Relaxed structures: amorphous SiO2/HfO2 with an oxide layer of 75% Yb and 25% Nd

Each slab has the added oxide between SiO2 below and HfO2 above. Learned potentials melted, quenched and relaxed it. DFT then relaxed only its middle, for up to 12 steps.

A slab (Hf24Nd2O108Si24Yb6), relaxed in r2SCAN:
164
Lattice="10.5 0 0 0 10.5 0 0 0 29" pbc="T T F"
O 6.786 10.088 5.311
O 1.712 0.873 5.439
O 9.535 0.22 5.516
O 4.285 0.281 5.504
O 4.627 8.132 5.57
O 4.343 5.45 5.818
O 7.779 2.079 5.87
O 3.583 2.873 5.863
O 2.183 6.984 5.886
Si 5.308 9.598 5.922
Si 8.001 0.454 6.049
Si 3.167 1.306 6.072
O 9.868 6.897 6.195
Si 0.483 0.132 6.251
Si 3.774 6.914 6.282
O 8.024 4.979 6.462
O 0.832 9.074 6.524
Si 4.42 4.039 6.646
Si 0.841 7.464 6.673
Si 7.532 3.424 6.794
O 5.934 3.531 6.852
Si 8.569 6.41 7.085
O 7.524 7.674 7.326
O 5.565 9.463 7.519
O 7.997 10.326 7.578
O 0.487 0.898 7.698
O 3.092 1.121 7.677
O 3.866 6.94 7.926
O 8.294 2.97 8.145
Si 7.041 9.083 8.08
O 3.903 4.361 8.16
O 1.005 6.893 8.197
Si 1.804 0.98 8.642
O 9.058 6.115 8.595
Si 3.947 5.738 9.033
Si 10.312 7.098 9.342
O 5.546 5.878 9.4
Si 8.842 2.377 9.557
O 10.305 2.975 9.604
O 2.091 2.18 9.698
O 9.631 8.584 9.672
O 7.166 9.156 9.678
O 1.744 10.195 9.723
O 8.811 0.789 9.885
O 3.116 5.954 10.349
Si 8.572 9.733 10.298
Yb 7.165 5.418 10.381
O 1.441 7.729 10.53
Si 1.037 2.942 10.655
O 8.065 3.223 10.725
O 10.29 6.186 10.695
O 1.436 4.409 11.099
Si 1.678 6.041 11.147
Si 1.882 9.236 11.056
O 5.954 4.14 11.537
O 3.423 9.217 11.633
O 8.579 9.543 11.892
O 0.653 2.136 12.039
Si 6.954 2.991 11.957
O 7.9 6.561 12.086
O 5.697 7.924 12.137
O 6.799 1.453 12.225
Yb 9.822 7.72 12.305
O 0.883 9.403 12.357
O 1.604 6.389 12.721
Si 4.445 8.747 12.789
Si 6.821 7.24 13.109
O 7.581 3.682 13.401
Si 0.956 2.546 13.584
O 5.118 10.011 13.611
Yb 7.238 10.388 13.553
O 2.538 2.744 13.774
O 3.854 7.735 13.909
O 6.096 6.043 14.037
O 5.044 3.651 14.133
O 0.239 3.949 14.093
O 7.501 8.328 14.055
Si 6.404 4.459 14.284
O 10.227 7.544 14.291
O 0.237 1.403 14.56
Yb 0.999 5.987 14.629
Yb 0.823 9.419 14.597
Si 3.639 3.296 14.843
O 2.492 10.457 15.04
Nd 9.005 2.915 15.294
O 3.076 4.81 15.367
O 7.446 1.052 15.455
Hf 4.077 6.823 15.627
O 2.139 7.699 15.646
Yb 4.413 10.419 15.625
O 3.934 2.05 15.821
O 7.068 4.317 15.75
O 5.313 8.345 16.162
Nd 1.652 1.22 16.863
O 0.324 9.568 16.949
O 0.289 3.272 17.087
O 5.523 6.087 17.216
O 0.41 6.284 17.279
O 8.047 9.661 17.423
Hf 7.15 1.079 17.504
O 8.296 2.851 17.467
O 8.059 6.349 17.505
O 3.004 6.394 17.516
Hf 6.842 7.981 17.534
O 2.961 9.7 17.45
Hf 1.632 8.107 17.643
O 5.472 0.036 17.682
O 2.797 3.101 17.683
Hf 6.866 4.534 17.81
O 5.851 2.654 17.924
Hf 1.635 4.686 17.859
O 0.164 1.072 18.816
Hf 9.561 9.789 18.817
Hf 9.686 2.846 18.941
Hf 9.525 6.38 18.935
Hf 4.215 2.974 19.009
Hf 4.362 6.358 19.009
O 5.505 8.089 19.007
Hf 4.189 9.768 18.99
O 0.212 8.105 19.112
O 8.152 1.041 19.333
O 0.256 4.613 19.295
O 5.477 4.684 19.296
O 3.381 1.114 19.427
O 8.233 4.588 19.381
O 2.952 8.083 19.431
O 8.216 8.064 19.396
O 2.969 4.725 19.482
O 4.14 2.857 21.072
O 9.392 2.853 21.068
O 4.141 6.356 21.071
O 9.39 6.352 21.069
O 4.14 9.854 21.071
O 9.39 9.851 21.069
O 1.612 2.853 21.267
O 6.863 2.852 21.266
O 1.613 6.355 21.266
O 6.861 6.352 21.264
O 1.613 9.855 21.267
O 6.861 9.853 21.264
Hf 2.725 1.104 21.555
Hf 7.975 1.103 21.551
Hf 2.725 4.606 21.555
Hf 7.976 4.603 21.551
Hf 2.726 8.105 21.554
Hf 7.975 8.103 21.552
Hf 0.138 2.852 22.655
Hf 5.39 2.853 22.656
Hf 0.138 6.352 22.654
Hf 5.389 6.352 22.655
Hf 0.139 9.852 22.655
Hf 5.389 9.852 22.656
O 4.091 1.106 23.029
O 9.341 1.105 23.026
O 4.091 4.609 23.031
O 9.341 4.604 23.027
O 4.092 8.105 23.03
O 9.341 8.103 23.026
O 1.283 1.102 23.079
O 6.534 1.102 23.077
O 1.282 4.603 23.077
O 6.534 4.602 23.077
O 1.283 8.103 23.079
O 6.534 8.102 23.075

A slab (Hf24Nd2O108Si24Yb6), relaxed in r2SCAN:
164
Lattice="10.5 0 0 0 10.5 0 0 0 29" pbc="T T F"
O 10.209 9.089 5.235
O 7.659 10.104 5.225
O 9.969 1.146 5.322
O 5.818 1.536 5.34
O 5.078 9.391 5.3
O 4.571 6.675 5.416
O 2.568 8.235 5.435
O 1.618 2.688 5.585
Si 6.171 0 5.801
O 4.926 4.071 5.787
O 2.42 5.132 5.827
Si 9.177 10.267 5.755
Si 4.148 8.184 5.889
Si 1.2 8.951 5.949
O 7.561 3.459 5.974
O 1.77 10.483 5.961
Si 0.911 1.338 6.091
Si 6.017 2.934 6.179
Si 4.015 5.354 6.204
Si 1.333 4.062 6.42
O 10.188 4.301 6.427
Si 8.727 3.839 7.064
O 0.701 8.116 7.253
O 6.209 0.022 7.431
O 9.097 10.41 7.395
O 4.386 8.223 7.512
O 0.667 1.459 7.691
O 5.759 2.565 7.75
O 4.184 5.686 7.813
O 1.819 3.884 7.941
O 8.077 5.046 7.925
O 8.884 2.545 8.037
Si 9.695 1.157 8.281
Si 5.887 1.155 8.541
Si 4.749 7.035 8.572
O 6.361 6.863 8.782
Si 0.97 7.788 8.788
O 1.554 6.324 8.917
Si 7.214 5.52 9.238
Si 1.72 4.758 9.293
O 7.175 0.716 9.459
O 1.698 9.111 9.497
O 10.05 8.143 9.607
O 10.122 0.465 9.725
O 4.97 1.78 9.805
O 6.087 4.393 9.778
O 3.072 4.573 10.146
O 4.194 7.329 10.081
Si 0.235 9.536 10.183
O 0.51 4.353 10.318
O 8.25 5.762 10.414
Si 5.627 3.087 10.624
Si 7.168 0.87 11.068
O 6.999 2.497 11.346
O 8.446 0.187 11.648
Si 3.377 4.516 11.733
Si 4.6 7.313 11.699
O 4.565 3.411 11.837
O 0.394 9.286 11.826
O 5.896 0.185 11.88
Si 0.538 4.785 11.898
O 0.773 6.434 11.905
O 6.172 7.204 11.983
O 3.942 5.899 12.326
Yb 8.003 6.349 12.283
O 1.958 4.154 12.495
O 3.929 8.463 12.583
O 9.715 4.417 12.742
Si 0.479 7.817 12.682
O 9.441 7.761 13.224
Yb 9.203 10.034 13.38
Si 6.125 0.192 13.464
O 7.244 4.882 13.636
O 9.713 1.639 13.685
Hf 8.438 3.178 13.94
O 7.108 9.372 13.908
O 6.938 1.536 13.979
O 1.41 8.124 13.95
O 4.844 0.19 14.451
Yb 3.495 8.85 14.553
Nd 5.906 5.367 15.299
O 10.17 9.906 15.309
O 5.409 7.949 15.396
Nd 0.53 1.405 15.49
Si 6.839 8.725 15.452
O 9.627 3.448 15.626
O 7.14 3.365 15.683
O 7.912 7.534 15.84
Yb 5.697 1.752 15.871
Yb 0.436 8.042 15.923
O 2.511 10.423 15.894
O 4.479 3.617 16.135
O 2.693 7.405 16.09
O 7.005 10.189 16.25
Hf 8.484 3.318 17.218
O 10.173 6.223 17.247
O 9.492 1.481 17.472
O 1.624 1.816 17.683
O 7.289 5.212 17.658
O 9.437 8.86 17.696
Hf 2.734 0.023 17.818
O 7.011 1.84 17.756
Yb 3.117 3.435 17.794
O 1.46 8.79 17.811
O 2.145 5.313 17.939
Hf 8.426 7.02 17.863
O 4.337 1.322 17.962
Hf 2.905 7.21 17.986
O 7.035 8.582 18.04
Hf 8.108 10.433 18.005
O 3.979 9.051 18.494
O 4.76 6.62 18.628
O 9.787 3.724 18.796
Hf 0.491 5.378 19.128
Hf 0.285 1.855 19.238
O 4.64 3.671 19.201
Hf 5.752 1.924 19.308
Hf 6.019 5.143 19.301
Hf 5.666 8.471 19.334
Hf 0.169 8.835 19.364
O 9.543 0.084 19.577
O 9.657 7.01 19.555
O 1.657 0.088 19.691
O 6.645 10.498 19.65
O 7.074 3.448 19.804
O 1.616 3.453 19.772
O 6.993 6.889 19.822
O 1.73 7.099 19.754
O 0.516 1.746 21.392
O 5.766 1.748 21.396
O 0.521 5.248 21.394
O 5.769 5.246 21.395
O 5.769 8.749 21.396
O 0.519 8.75 21.395
O 3.044 1.748 21.594
O 8.295 1.746 21.591
O 3.048 5.246 21.592
O 8.297 5.247 21.589
O 3.047 8.748 21.592
O 8.296 8.747 21.598
Hf 1.934 3.497 21.878
Hf 7.183 3.497 21.878
Hf 1.936 6.997 21.878
Hf 7.185 6.996 21.88
Hf 1.934 10.496 21.877
Hf 7.184 10.497 21.881
Hf 4.519 1.746 22.983
Hf 9.771 1.746 22.979
Hf 4.522 5.245 22.982
Hf 9.77 5.245 22.979
Hf 4.521 8.747 22.981
Hf 9.773 8.746 22.983
O 0.566 3.496 23.349
O 3.375 3.497 23.407
O 5.817 3.496 23.352
O 8.625 3.497 23.402
O 0.568 6.998 23.35
O 3.377 6.997 23.404
O 5.818 6.995 23.352
O 8.627 6.994 23.406
O 0.569 10.498 23.351
O 3.376 10.497 23.405
O 5.817 10.498 23.354
O 8.627 10.499 23.407

A slab (Hf24Nd2O108Si24Yb6), relaxed in r2SCAN:
164
Lattice="10.5 0 0 0 10.5 0 0 0 30" pbc="T T F"
O 7.376 3.233 5.392
O 6.539 0.26 5.801
Si 7.037 1.801 6.178
O 9.09 5.178 6.293
O 6.461 5.6 6.347
Si 7.638 4.477 6.433
O 8.537 1.467 6.705
O 4.227 7.091 6.806
O 10.352 9.984 6.762
O 5.668 2.308 6.917
O 6.605 8.215 6.865
O 0.634 2.072 6.986
O 10.481 7.232 7.021
Si 6.073 9.755 7.017
Si 5.798 6.813 7.176
O 4.453 9.65 7.154
Si 9.944 0.983 7.292
O 2.06 8.692 7.288
O 3.15 3.108 7.383
O 0.946 4.693 7.394
Si 10.15 5.696 7.418
Si 0.469 8.68 7.538
Si 3.575 8.362 7.624
Si 1.544 3.213 7.724
O 7.687 3.846 7.931
Si 4.573 2.698 8.043
O 6.627 10.364 8.433
O 5.784 6.479 8.783
O 9.738 0.863 8.893
O 9.519 5.755 8.911
O 4.537 1.378 8.999
O 5.279 3.87 8.958
O 0.088 8.867 9.12
O 3.736 7.984 9.213
O 1.504 2.949 9.311
Si 6.876 3.673 9.316
Si 5.978 0.838 9.565
O 6.985 2.093 9.788
Si 10.266 10.256 9.937
Si 4.774 7.001 9.968
Si 10.087 5.12 10.37
O 9.882 3.472 10.498
O 7.285 4.618 10.52
O 0.838 0.781 10.63
Si 0.693 2.445 10.606
O 1.211 5.262 10.563
O 3.733 5.926 10.612
O 5.698 0.099 10.969
O 5.758 7.54 11.084
O 9.22 9.817 11.073
Si 2.365 5.996 11.46
O 9.473 6.023 11.602
Yb 7.292 6.296 11.666
O 1.664 7.349 11.998
O 1.156 2.643 12.192
Si 5.982 0.143 12.549
Si 9.058 10.096 12.674
O 7.601 0.384 12.763
O 2.793 5.208 12.881
O 10.179 0.637 13.196
Yb 0.026 7.08 13.203
O 5.518 9.269 13.238
O 5.341 1.463 13.31
Si 0.15 2.189 13.446
O 9.189 8.67 13.389
O 6.835 5.675 13.546
O 9.344 3.078 13.651
Yb 7.388 2.436 14.045
Yb 3.234 1.448 14.108
O 3.096 9.945 14.056
O 3.902 7.343 14.151
Si 2.933 6.038 14.28
Si 4.324 8.899 14.285
O 1.222 2.161 14.689
O 1.418 6.494 14.759
Si 7 5.514 15.114
O 7.893 0.981 15.325
O 6.634 3.937 15.456
O 8.582 5.91 15.461
O 3.384 5.107 15.561
O 4.91 9.274 15.774
O 6.133 6.442 16.129
O 3.491 1.52 16.217
O 2.246 8.568 16.784
Si 9.353 6.024 16.889
Yb 1.809 6.052 16.937
Nd 1.182 2.317 17.018
Nd 4.771 3.62 16.981
O 10.476 4.862 16.988
O 10.237 7.421 16.972
Hf 7.939 0.346 17.107
O 9.986 0.3 17.111
Hf 3.705 9.93 17.175
O 6.408 1.675 17.495
Hf 0.563 9.173 17.539
O 7.554 8.993 17.928
O 2.367 4.102 17.965
Hf 6.135 7.13 17.973
O 1.943 0.359 18.092
O 8.224 6.128 18.106
O 4.459 8.093 18.287
O 5.431 5.298 18.608
O 4.657 10.399 18.867
O 1.492 6.322 19.07
O 8.113 0.739 19.2
O 4.546 2.752 19.184
Hf 5.979 1.325 19.39
O 9.247 3.977 19.549
O 0.941 9.08 19.479
O 1.038 2.412 19.681
Hf 1.563 4.372 19.839
O 6.495 7.866 19.99
Hf 8.025 9.2 20.006
Hf 1.477 0.506 20.116
Hf 8.628 5.743 20.081
O 9.374 7.713 20.2
Hf 5.205 4.224 20.339
Hf 4.628 8.883 20.318
Yb 8.826 2.275 20.626
O 6.713 2.733 20.585
Hf 1.183 7.453 20.654
O 3.242 4.801 20.804
O 3.128 7.724 20.786
O 10.122 0.333 20.917
O 6.848 5.328 20.911
O 0.06 5.559 20.944
O 6.47 10.306 20.859
O 3.21 10.482 20.914
O 1.471 3.853 22.502
O 4.965 3.854 22.501
O 8.468 3.858 22.496
O 1.465 9.104 22.499
O 4.974 9.106 22.497
O 8.464 9.107 22.499
O 1.467 1.129 22.699
O 4.97 1.129 22.692
O 8.468 1.134 22.683
O 1.47 6.379 22.694
O 4.968 6.381 22.691
O 8.467 6.382 22.692
Hf 3.217 0.017 22.982
Hf 6.72 0.014 22.981
Hf 10.215 0.017 22.983
Hf 3.219 5.264 22.987
Hf 6.717 5.266 22.982
Hf 10.217 5.268 22.982
Hf 1.468 2.602 24.086
Hf 4.97 2.599 24.084
Hf 8.468 2.601 24.078
Hf 1.468 7.851 24.082
Hf 4.969 7.851 24.082
Hf 8.467 7.851 24.083
O 6.722 1.45 24.507
O 3.219 1.451 24.51
O 10.213 1.453 24.509
O 3.217 3.892 24.46
O 6.716 3.891 24.452
O 10.216 3.894 24.453
O 3.22 6.703 24.51
O 6.716 6.7 24.509
O 10.217 6.702 24.508
O 3.218 9.144 24.451
O 6.717 9.143 24.457
O 10.213 9.144 24.454

A slab (Hf24Nd2O108Si24Yb6), relaxed in r2SCAN:
164
Lattice="10.5 0 0 0 10.5 0 0 0 29" pbc="T T F"
O 6.931 1.698 5.112
O 6.355 4.455 5.341
O 7.755 9.486 5.336
O 8.863 3.273 5.461
O 6.727 7.056 5.611
O 9.401 7.14 5.699
Si 7.271 3.165 5.756
Si 6.895 0.259 5.913
O 0.881 2.665 5.949
O 5.298 10.439 5.916
O 4.234 6.1 6.026
Si 8.002 7.991 5.998
Si 5.842 5.8 6.157
O 1.516 6.285 6.165
O 3.029 1.208 6.534
Si 10.006 3.238 6.598
O 3.01 3.944 6.556
Si 2.876 5.554 6.75
Si 10.464 6.344 6.705
Si 2.219 2.569 6.868
O 10.113 4.796 7.044
Si 4.367 0.51 7.119
O 7.133 3.147 7.369
O 7.339 0.576 7.472
O 8.03 8.326 7.582
O 6.109 5.636 7.744
O 9.803 2.257 7.917
O 5.075 1.674 8.022
O 10.271 7.116 8.129
O 4.183 9.731 8.081
Si 6.678 1.872 8.239
O 2.779 5.827 8.349
O 1.797 2.549 8.448
Si 8.895 7.682 8.787
Si 0.346 2.322 9.197
Si 6.453 5.65 9.343
O 7.45 1.94 9.601
O 7.848 6.629 9.57
Si 3.443 6.38 9.735
O 3.474 7.983 9.825
Si 3.984 9.547 9.781
O 9.337 8.794 9.861
O 10.393 0.956 9.988
O 5.027 6.043 9.994
O 0.452 3.598 10.208
O 6.796 4.294 10.161
O 5.544 9.939 10.306
O 2.472 5.532 10.731
Si 9.599 10.243 10.732
O 2.975 10.309 10.782
Si 7.263 2.905 10.886
Si 1.215 4.629 11.229
O 8.056 10.49 11.194
Si 6.434 0.171 11.463
O 6.216 1.833 11.684
O 8.492 3.019 11.87
O 0.075 5.597 11.889
O 0.022 9.604 11.869
Nd 9.143 7.44 11.968
O 1.762 3.837 12.553
Yb 1.988 9.828 12.72
O 7.101 6.623 12.809
O 2.326 7.736 12.773
O 6.078 10.097 12.914
O 6.282 4.038 13.429
O 4.434 5.903 13.406
Si 6.058 5.605 13.508
O 8.469 8.825 13.48
Yb 7.684 2.491 13.724
Si 3.329 7.073 13.827
O 3.543 0.508 13.876
Yb 2.739 2.481 13.879
O 1.008 1.34 13.963
Yb 0.324 4.931 13.959
O 4.324 8.215 14.386
O 9.831 6.747 14.545
O 9.376 3.568 14.612
Hf 5.118 9.993 14.599
O 8.784 1.04 14.908
Hf 7.905 7.808 14.896
O 2.259 6.316 14.971
O 6.643 5.988 15.085
O 1.477 9.275 15.061
O 5.937 1.508 15.163
Hf 10.404 2.062 15.421
O 4.051 3.482 15.358
O 1.456 3.692 15.439
O 6.713 9.217 15.662
Hf 0.376 7.648 16.048
Si 5.249 2.644 16.055
O 9.235 8.672 16.243
Hf 2.878 4.882 16.426
Si 2.17 9.942 16.364
Si 6.227 5.37 16.53
O 3.753 9.478 16.545
Yb 8.183 0.027 16.628
O 6.446 3.705 16.6
O 4.681 5.706 16.737
O 2.075 1.016 16.799
O 9.751 1.589 17.332
O 10.27 6.343 17.407
O 4.641 2.178 17.486
O 1.332 9.001 17.495
O 7.101 6.214 17.575
O 2.564 6.587 17.756
O 6.628 0.766 17.988
O 2.689 3.889 18.22
Hf 3.735 8.436 18.291
Hf 2.917 1.623 18.654
O 5.699 8.609 18.795
Hf 6.181 2.748 18.925
O 8.675 9.703 18.92
O 8.339 4.203 18.959
O 3.055 10.094 19.047
O 5.514 4.538 19.149
Hf 9.507 5.788 19.139
Yb 9.732 2.622 19.151
Hf 6.146 6.372 19.341
Hf 2.252 5.526 19.419
O 0.505 4.474 19.465
Nd 0.372 9.596 19.549
Hf 6.896 10.149 19.507
O 1.102 1.547 19.723
O 4.163 6.885 19.817
O 7.771 1.746 19.934
O 4.573 1.901 19.884
O 7.984 6.977 19.94
O 0.889 7.109 19.897
O 2.692 0.426 21.51
O 6.195 0.426 21.509
O 9.691 0.42 21.507
O 2.687 5.675 21.508
O 6.193 5.677 21.505
O 9.696 5.67 21.506
O 9.692 2.946 21.702
O 2.693 2.951 21.698
O 6.192 2.953 21.696
O 2.693 8.201 21.699
O 6.192 8.203 21.697
O 9.694 8.197 21.698
Hf 0.943 1.832 21.99
Hf 4.442 1.835 21.991
Hf 7.941 1.833 21.992
Hf 0.942 7.081 21.992
Hf 4.441 7.087 21.988
Hf 7.942 7.084 21.986
Hf 2.692 4.419 23.09
Hf 6.193 4.42 23.087
Hf 9.693 4.418 23.09
Hf 2.693 9.668 23.091
Hf 6.194 9.669 23.09
Hf 9.693 9.666 23.09
O 0.94 0.458 23.462
O 4.443 0.46 23.461
O 7.943 0.46 23.466
O 0.944 3.267 23.516
O 4.443 3.27 23.516
O 7.939 3.27 23.516
O 0.94 5.708 23.466
O 4.441 5.711 23.458
O 7.942 5.711 23.458
O 0.943 8.517 23.518
O 4.444 8.518 23.518
O 7.941 8.518 23.513

A slab (Hf24Nd2O108Si24Yb6), relaxed in r2SCAN:
164
Lattice="10.5 0 0 0 10.5 0 0 0 29" pbc="T T F"
O 0.493 5.216 5.131
O 2.573 7.153 5.319
O 10.473 7.84 5.574
O 10.097 2.412 5.734
Si 1.056 6.641 5.756
O 5.292 7.533 5.838
O 3.752 9.564 5.871
O 7.954 8.522 5.984
Si 0.107 3.94 6.123
O 7.368 5.939 6.199
Si 3.743 7.962 6.171
O 5.491 1.182 6.337
Si 6.806 7.455 6.454
Si 9.496 8.738 6.526
O 10.063 10.273 6.461
O 2.925 1.389 6.61
Si 4.159 0.345 6.763
Si 9.605 1.288 6.843
O 1.523 3.655 6.827
O 8.011 1.134 6.871
O 6.892 3.44 6.991
O 9.396 4.462 7.061
Si 7.82 4.749 7.224
Si 6.64 1.864 7.268
O 1.114 6.364 7.348
Si 2.595 2.684 7.5
O 3.295 7.754 7.735
O 3.906 3.559 7.82
O 6.683 7.696 8.066
O 9.544 8.254 8.087
O 10.08 1.79 8.337
O 5.128 5.672 8.288
O 4.412 10.347 8.299
Si 2.109 6.927 8.48
O 7.615 5.301 8.742
O 6.284 1.548 8.834
O 2.072 2.208 8.937
Si 4.027 4.717 8.941
Si 6.416 6.373 8.95
O 2.724 5.632 9.237
O 1.248 7.914 9.44
Si 5.491 0.297 9.468
Si 0.533 2.201 9.549
Si 10.115 7.721 9.511
O 10.205 3.511 10.02
O 9.949 6.191 10.031
O 6.731 9.84 9.981
O 4.596 4.085 10.287
O 6.282 6.8 10.528
O 9.274 8.728 10.453
O 4.571 0.678 10.731
O 0.629 1.117 10.76
Si 10.164 4.843 10.958
Si 7.997 9.582 10.969
O 1.269 4.674 11.403
O 8.688 0.411 11.613
Si 4.666 4.083 11.89
Si 6.147 7.556 11.996
Si 10.269 0.59 12.051
O 9.179 4.851 12.219
O 1.814 7.13 12.242
O 4.755 8.324 12.166
O 7.431 8.641 12.186
Si 4.374 1.116 12.266
O 3.847 2.701 12.309
Si 2.086 5.607 12.436
O 6.099 4.001 12.492
O 3.666 5.224 12.474
O 0.313 9.733 12.735
O 3.015 0.513 12.93
Yb 2.86 8.789 12.923
O 5.732 0.982 13.082
O 10.459 1.804 13.143
O 6.46 6.608 13.282
Yb 1.925 2.494 13.394
Yb 7.597 4.685 13.703
O 1.483 4.846 13.826
Yb 9.384 8.75 14.088
O 0.358 7.213 14.625
O 7.535 2.756 14.839
O 3.139 8.018 14.836
O 8.287 0.107 14.907
Hf 6.424 1.061 14.907
Si 0.617 5.661 14.975
Yb 5.942 7.446 15.25
O 5.669 9.607 15.249
O 9.643 4.96 15.252
Nd 9.656 2.048 15.374
O 1.631 2.326 15.421
O 8.059 7.805 15.6
O 6.831 5.515 15.808
O 0.002 9.396 15.798
O 4.64 1.545 15.897
Hf 1.669 8.426 16.134
O 1.659 5.732 16.215
O 2.786 10.123 16.517
Hf 8.472 5.842 16.849
Hf 2.871 1.877 16.92
Yb 8.545 9.575 16.931
Hf 4.756 9.982 16.971
O 6.737 0.381 17.319
O 9.783 0.945 17.28
O 5.313 8.043 17.376
O 2.959 3.706 17.832
O 10.24 4.629 17.817
O 1.207 7.583 17.921
O 8.916 7.472 18.024
Hf 1.747 5.394 18.149
O 4.325 1.042 18.383
O 7.704 4.755 18.378
O 1.778 1.15 18.534
O 3.498 6.164 18.82
Nd 5.229 4.327 18.869
O 3.357 9.115 19.049
O 8.671 9.984 19.138
Hf 10.238 0.924 19.174
Hf 6.966 0.751 19.275
O 8.511 2.166 19.304
Hf 4.745 7.682 19.298
Hf 10.304 7.89 19.331
Hf 9.294 3.996 19.443
Hf 3.112 0.348 19.737
O 0.482 6.034 19.847
O 5.973 2.449 19.895
O 0.404 2.744 19.905
O 5.936 6.198 19.9
O 5.89 9.593 19.86
O 0.724 9.654 19.885
O 4.536 0.824 21.476
O 9.786 0.821 21.471
O 4.536 4.328 21.478
O 9.787 4.322 21.468
O 4.535 7.824 21.478
O 9.785 7.822 21.468
O 1.816 0.821 21.675
O 7.065 0.82 21.662
O 1.817 4.319 21.672
O 7.066 4.321 21.663
O 1.816 7.822 21.673
O 7.062 7.818 21.67
Hf 0.703 2.57 21.957
Hf 5.951 2.57 21.953
Hf 0.703 6.07 21.953
Hf 5.949 6.068 21.961
Hf 0.702 9.57 21.956
Hf 5.951 9.57 21.956
Hf 3.29 0.82 23.063
Hf 8.537 0.818 23.054
Hf 3.288 4.32 23.064
Hf 8.539 4.318 23.053
Hf 3.288 7.821 23.065
Hf 8.54 7.817 23.055
O 4.586 2.574 23.43
O 9.834 2.573 23.428
O 4.585 6.071 23.44
O 9.835 6.068 23.425
O 4.587 9.573 23.434
O 9.835 9.567 23.428
O 2.143 2.571 23.489
O 7.392 2.568 23.477
O 2.143 6.071 23.484
O 7.393 6.066 23.483
O 2.144 9.571 23.488
O 7.394 9.571 23.477

A slab (Hf24Nd2O108Si24Yb6), relaxed in r2SCAN:
164
Lattice="10.5 0 0 0 10.5 0 0 0 29" pbc="T T F"
O 1.396 0.926 5.198
O 4.021 1.155 5.239
O 2.792 8.955 5.245
O 6.609 2.054 5.393
O 0.823 3.657 5.503
O 9.337 1.757 5.645
Si 2.76 0.124 5.658
O 4.261 6.503 5.695
O 4.731 3.863 5.768
Si 0.438 2.083 5.888
Si 5.057 2.26 5.926
O 1.676 6.366 6.092
Si 2.963 7.455 6.075
O 9.622 5.495 6.304
Si 7.914 2.068 6.398
Si 0.707 5.04 6.442
Si 5.08 5.308 6.493
O 6.716 5.609 6.506
O 8.079 3.522 7.102
Si 8.201 5.135 7.075
O 2.84 0.066 7.277
O 0.707 1.94 7.47
O 5.08 1.998 7.539
O 7.493 1.018 7.589
O 3.342 8.028 7.552
O 5.368 9.921 7.852
O 1.086 4.467 7.954
O 4.499 5.243 8.022
Si 3.788 9.513 8.046
Si 6.01 0.874 8.268
O 8.447 5.785 8.532
Si 0.792 3.009 8.673
O 9.838 2.861 9.331
O 6.145 6.844 9.273
Si 5.057 5.619 9.513
O 3.419 9.536 9.596
Si 7.709 6.702 9.697
O 6.318 0.946 9.823
O 1.917 2.692 9.815
O 8.285 8.168 10.062
O 5.981 4.41 10.249
Yb 8.333 1.788 10.256
O 0.441 8.363 10.407
O 3.887 6.019 10.479
O 9.012 10.409 10.577
O 0.196 5.074 10.656
Si 9.554 8.929 10.873
Nd 1.805 6.626 10.951
Si 2.966 9.951 11.064
O 1.673 0.437 11.157
O 7.695 6.076 11.211
Si 1.578 2.064 11.279
O 8.31 3.667 11.434
Si 6.968 4.674 11.54
Yb 6.691 10.019 11.542
O 4.274 0.396 11.585
Si 9.94 4.112 11.64
O 0.156 2.618 11.854
O 2.879 8.639 11.969
O 7.4 1.25 12.27
O 2.742 2.422 12.373
O 9.317 8.814 12.539
Si 3.866 1.354 12.879
O 6.34 4.442 12.995
O 9.803 4.848 13.078
O 1.781 5.96 13.183
O 5.943 8.933 13.168
O 4.974 2.199 13.662
Yb 7.145 2.534 13.889
Si 0.387 5.723 13.94
Yb 3.856 8.553 13.855
O 3.534 0.232 13.993
Si 9.902 8.685 14.078
O 10.118 7.094 14.358
O 0.696 9.521 14.536
Nd 4.506 4.552 14.752
O 5.053 6.92 14.964
O 8.906 2.826 15.129
Yb 6.688 8.698 15.105
O 6.788 0.643 15.165
O 0.536 4.758 15.243
O 8.777 9.23 15.158
O 2.593 7.83 15.446
Hf 4.765 0.947 15.643
O 5.955 3.14 15.758
Si 10.218 3.499 15.823
O 0.671 2.176 15.862
O 3.288 2.794 15.859
O 4.886 9.377 15.861
Yb 8.705 0.793 16.189
O 2.574 0.447 16.322
Hf 1.503 9.214 16.401
Si 2.112 1.966 16.595
Hf 4.058 7.312 16.758
O 4.851 5.254 17.097
O 9.989 3.892 17.375
O 10.485 10.461 17.526
O 4.929 1.338 17.588
O 0.412 7.908 17.591
Hf 5.872 3.49 17.728
O 3.096 8.941 17.684
O 7.741 10.178 17.73
O 7.801 2.28 17.75
O 2.588 6.3 17.82
O 7.656 7.475 17.754
O 7.583 4.607 17.955
O 1.866 2.058 18.23
Hf 9.156 8.713 18.227
Si 8.857 3.567 18.498
O 4.891 7.37 18.737
O 4.016 3.497 18.755
Hf 3.911 5.467 19.144
Hf 0.5 0.944 19.28
Hf 7.439 0.909 19.294
Hf 7.624 6.167 19.265
Hf 0.98 6.652 19.283
Hf 4.116 1.636 19.393
O 9.453 2.232 19.393
Hf 3.854 8.88 19.443
O 6.025 2.323 19.621
O 9.425 7.316 19.618
O 9.134 4.741 19.725
O 2.451 0.091 19.806
O 5.872 5.142 19.809
O 5.535 10.221 19.797
O 9.277 10.163 19.82
O 2.095 5.028 19.901
O 2.256 7.857 20.045
O 0.517 0.994 21.452
O 4.027 0.994 21.454
O 7.517 0.994 21.454
O 0.522 6.245 21.451
O 4.025 6.243 21.453
O 7.519 6.245 21.453
O 0.522 3.714 21.641
O 4.024 3.713 21.643
O 7.526 3.714 21.645
O 0.518 8.965 21.655
O 4.021 8.964 21.652
O 7.516 8.963 21.653
Hf 2.273 4.828 21.93
Hf 5.774 4.831 21.93
Hf 9.273 4.829 21.931
Hf 2.269 10.076 21.936
Hf 5.769 10.081 21.941
Hf 9.266 10.077 21.938
Hf 0.52 2.241 23.035
Hf 4.022 2.242 23.036
Hf 7.522 2.243 23.038
Hf 0.518 7.488 23.041
Hf 4.02 7.489 23.041
Hf 7.516 7.488 23.042
O 2.27 0.942 23.408
O 5.77 0.946 23.417
O 9.267 0.943 23.411
O 2.269 6.189 23.407
O 5.771 6.191 23.411
O 9.27 6.191 23.409
O 2.271 3.384 23.454
O 5.772 3.388 23.456
O 9.274 3.386 23.46
O 2.269 8.632 23.464
O 5.767 8.635 23.47
O 9.265 8.633 23.465
